Relaxed surfaces of LiBr (P63mc)

Miller indices refer to the conventional cell with roughly a = 4.1 Å, c = 6.6 Å. A slab's termination, or an adsorbate's site, needn't be the most stable one. Unless it was free, the lattice is the bulk crystal's, which may come from another functional.

A (10-10) slab (8 Br and 8 Li atoms), relaxed in r2SCAN:
16
Lattice="4.1575 0 0 0 6.6885 0 0 0 26.0615" pbc="T T F"
Br 2.079 2.584 6.956
Li 2.079 0.239 7.464
Li 0 3.28 8.126
Br 0 5.858 8.276
Br 0 2.495 10.592
Li 0 6.656 10.697
Li 2.079 3.291 11.787
Br 2.079 5.834 11.863
Br 2.079 2.49 14.199
Li 2.079 6.635 14.275
Li 0 3.312 15.365
Br 0 5.839 15.469
Br 0 2.513 17.786
Li 0 6.624 17.936
Li 2.079 3.583 18.598
Br 2.079 5.928 19.106

A (11-20) slab (14 Br and 14 Li atoms), relaxed in r2SCAN:
28
Lattice="6.6885 0 0 0 7.2009 0 0 0 26.5324" pbc="T T F"
Br 2.549 1.276 6.964
Br 5.893 5.925 6.964
Li 0.175 0.918 7.371
Li 3.52 6.283 7.371
Li 3.299 2.41 9.046
Li 6.643 4.791 9.046
Br 5.852 2.377 9.117
Br 2.508 4.824 9.117
Br 2.511 1.21 11.171
Li 6.659 1.195 11.207
Li 3.315 6.006 11.207
Br 5.855 5.991 11.171
Li 3.307 2.395 13.266
Br 5.845 2.403 13.266
Br 2.5 4.798 13.266
Li 6.651 4.806 13.266
Li 6.659 1.195 15.325
Li 3.315 6.006 15.325
Br 2.511 1.21 15.362
Br 5.855 5.991 15.362
Br 5.852 2.377 17.415
Br 2.508 4.824 17.415
Li 3.299 2.41 17.487
Li 6.643 4.791 17.487
Li 0.175 0.918 19.161
Li 3.52 6.283 19.161
Br 2.549 1.276 19.569
Br 5.893 5.925 19.569

A (21-30) slab (16 Br and 16 Li atoms), relaxed in r2SCAN:
32
Lattice="6.6885 0 0 0 10.9996 0 0 0 24.0395" pbc="T T F"
Br 2.552 8.673 6.953
Br 5.891 6.17 7.441
Li 0.189 8.395 7.436
Li 3.512 6.589 7.76
Br 2.544 1.617 8.309
Li 3.259 10.274 8.737
Li 0.179 1.436 8.752
Br 5.842 10.177 8.858
Li 6.633 5.474 9.711
Br 2.495 5.49 9.75
Li 3.282 3.094 10.155
Br 5.834 3.121 10.235
Br 2.493 9.437 11.068
Li 6.638 9.41 11.168
Li 3.297 7.075 11.539
Br 5.836 7.051 11.56
Br 2.492 2.378 12.48
Li 6.642 2.353 12.501
Li 3.294 0.018 12.872
Br 5.837 10.99 12.971
Br 2.489 6.307 13.804
Li 6.626 6.334 13.885
Br 5.839 3.939 14.289
Li 3.289 3.954 14.329
Br 2.497 10.251 15.182
Li 3.523 7.992 15.288
Li 6.603 10.154 15.303
Br 5.888 7.811 15.731
Li 0.168 2.839 16.28
Li 3.534 1.033 16.604
Br 2.547 3.258 16.598
Br 5.896 0.756 17.086

A (20-21) slab (14 Br and 14 Li atoms), relaxed in r2SCAN with the first 10 atoms held:
28
Lattice="4.1575 0 0 2.0787 13.853 0 0 0 26.5183" pbc="T T F"
Br 4.157 1.205 11.166
Br 4.157 11.517 11.456
Li 4.157 5.213 12.245
Li 2.079 1.672 12.535
Br 4.157 7.664 12.905
Br 2.079 4.122 13.194
Li 4.157 11.672 13.983
Li 2.079 8.131 14.273
Br 2.079 0.269 14.643
Br 2.079 10.581 14.933
Li 4.157 13.734 7.492
Br 2.079 2.311 7.624
Br 2.079 12.535 7.942
Li 4.157 2.534 8.926
Li 2.079 6.193 9.135
Br 2.079 8.576 9.404
Br 4.157 5.011 9.762
Li 2.079 12.584 10.396
Li 4.157 9.104 10.609
Li 2.079 4.173 15.71
Li 4.157 1.008 15.863
Br 2.079 6.826 16.497
Br 4.157 3.29 16.757
Li 2.079 10.799 17.341
Li 4.157 7.697 17.364
Br 2.079 13.258 18.16
Br 4.157 9.919 18.576
Li 4.157 12.389 18.96
